Relaxed structures: Sc2Ir3Sn2

One point defect at a time was put into Sc2Ir3Sn2: Sc-on-Sn antisite (7-fold site); Sn-on-Ir antisite (site 2 of 3); Ir vacancy (site 3 of 3). The perfect cell has 28 atoms. Its lattice was held, and the atoms relaxed.

A neutral Sc-on-Sn antisite (7-fold site) in Sc2Ir3Sn2 (R3m), 28-atom cell, relaxed in r2SCAN (VASP):
{"group": "R3m", "cell": {"a": 9.031, "c": 21.921}, "sites": [["Ir", "3a", 0, 0, 0.1185], ["Ir", "3a", 0, 0, 0.3712], ["Ir", "3a", 0, 0, 0.6243], ["Ir", "9b", 0.0011, 0.5006, 0.6244], ["Ir", "9b", 0.0026, 0.5013, 0.3725], ["Ir", "9b", 0.1674, 0.3348, 0.4511], ["Sc", "3a", 0, 0, 0.5008], ["Sc", "3a", 0, 0, 0.7504], ["Sc", "3a", 0, 0, 0.9912], ["Sc", "9b", 0, 0.5, 0.9892], ["Sc", "9b", 0.1684, 0.3367, 0.8343], ["Sn", "3a", 0, 0, 0.2436], ["Sn", "9b", 0.0001, 0.5, 0.7511], ["Sn", "9b", 0.1683, 0.3366, 0.5763]]}

A neutral Sc-on-Sn antisite (7-fold site) in Sc2Ir3Sn2 (R3m), 28-atom cell, relaxed in PBEsol (VASP):
{"group": "R3m", "cell": {"a": 8.981, "c": 21.743}, "sites": [["Ir", "3a", 0, 0, 0.1247], ["Ir", "3a", 0, 0, 0.6182], ["Ir", "3a", 0, 0, 0.8712], ["Ir", "9b", 0.0011, 0.5006, 0.1248], ["Ir", "9b", 0.0032, 0.5016, 0.8726], ["Ir", "9b", 0.1679, 0.3357, 0.9506], ["Sc", "3a", 0, 0, 0.0007], ["Sc", "3a", 0, 0, 0.2504], ["Sc", "3a", 0, 0, 0.4911], ["Sc", "9b", 0.1667, 0.3334, 0.8223], ["Sc", "9b", 0.1682, 0.3363, 0.3343], ["Sn", "3a", 0, 0, 0.7434], ["Sn", "9b", 0.0001, 0.5, 0.2517], ["Sn", "9b", 0.1682, 0.3364, 0.0761]]}

A neutral Sn-on-Ir antisite (site 2 of 3) in Sc2Ir3Sn2 (R3m), 28-atom cell, relaxed in r2SCAN (VASP):
{"group": "R3m", "cell": {"a": 9.031, "c": 21.921}, "sites": [["Ir", "3a", 0, 0, 0.3718], ["Ir", "3a", 0, 0, 0.624], ["Ir", "9b", 0, 0.5, 0.624], ["Ir", "9b", 0.168, 0.336, 0.452], ["Ir", "9b", 0.1697, 0.3395, 0.7062], ["Sc", "3a", 0, 0, 0.5018], ["Sc", "3a", 0, 0, 0.9827], ["Sc", "9b", 0.0188, 0.5094, 0.5017], ["Sc", "9b", 0.1681, 0.3362, 0.3237], ["Sn", "3a", 0, 0, 0.1169], ["Sn", "3a", 0, 0, 0.2493], ["Sn", "3a", 0, 0, 0.749], ["Sn", "9b", 0.0047, 0.5023, 0.2438], ["Sn", "9b", 0.1749, 0.3499, 0.0824]]}

A neutral Sn-on-Ir antisite (site 2 of 3) in Sc2Ir3Sn2 (R3m), 28-atom cell, relaxed in PBEsol (VASP):
{"group": "R3m", "cell": {"a": 8.981, "c": 21.743}, "sites": [["Ir", "3a", 0, 0, 0.3718], ["Ir", "3a", 0, 0, 0.6242], ["Ir", "9b", 0.0003, 0.5002, 0.6244], ["Ir", "9b", 0.1681, 0.3363, 0.4516], ["Ir", "9b", 0.1696, 0.3391, 0.7061], ["Sc", "3a", 0, 0, 0.5018], ["Sc", "3a", 0, 0, 0.9824], ["Sc", "9b", 0.0177, 0.5088, 0.5018], ["Sc", "9b", 0.168, 0.3361, 0.3234], ["Sn", "3a", 0, 0, 0.1164], ["Sn", "3a", 0, 0, 0.2489], ["Sn", "3a", 0, 0, 0.7495], ["Sn", "9b", 0.0046, 0.5023, 0.2435], ["Sn", "9b", 0.1748, 0.3495, 0.0831]]}

A neutral Ir vacancy (site 3 of 3) in Sc2Ir3Sn2 (R3m), 28-atom cell, relaxed in r2SCAN (VASP):
{"group": "R3m", "cell": {"a": 9.031, "c": 21.921}, "sites": [["Ir", "3a", 0, 0, 0.1243], ["Ir", "3a", 0, 0, 0.6175], ["Ir", "9b", 0.0003, 0.5002, 0.8716], ["Ir", "9b", 0.0041, 0.502, 0.1235], ["Ir", "9b", 0.1686, 0.3373, 0.952], ["Sc", "3a", 0, 0, 0.4912], ["Sc", "3a", 0, 0, 0.997], ["Sc", "9b", 0.0089, 0.5045, 0.4918], ["Sc", "9b", 0.1685, 0.3369, 0.334], ["Sn", "3a", 0, 0, 0.2488], ["Sn", "3a", 0, 0, 0.7434], ["Sn", "9b", 0.0087, 0.5044, 0.7437], ["Sn", "9b", 0.1679, 0.3357, 0.5843]]}

A neutral Ir vacancy (site 3 of 3) in Sc2Ir3Sn2 (R3m), 28-atom cell, relaxed in PBEsol (VASP):
{"group": "R3m", "cell": {"a": 8.981, "c": 21.743}, "sites": [["Ir", "3a", 0, 0, 0.1247], ["Ir", "3a", 0, 0, 0.617], ["Ir", "9b", 0.0003, 0.5002, 0.8716], ["Ir", "9b", 0.0043, 0.5021, 0.1237], ["Ir", "9b", 0.1688, 0.3375, 0.9518], ["Sc", "3a", 0, 0, 0.4907], ["Sc", "3a", 0, 0, 0.997], ["Sc", "9b", 0.0089, 0.5044, 0.4916], ["Sc", "9b", 0.1685, 0.3371, 0.334], ["Sn", "3a", 0, 0, 0.2495], ["Sn", "3a", 0, 0, 0.7434], ["Sn", "9b", 0.0086, 0.5043, 0.7435], ["Sn", "9b", 0.1682, 0.3365, 0.5845]]}
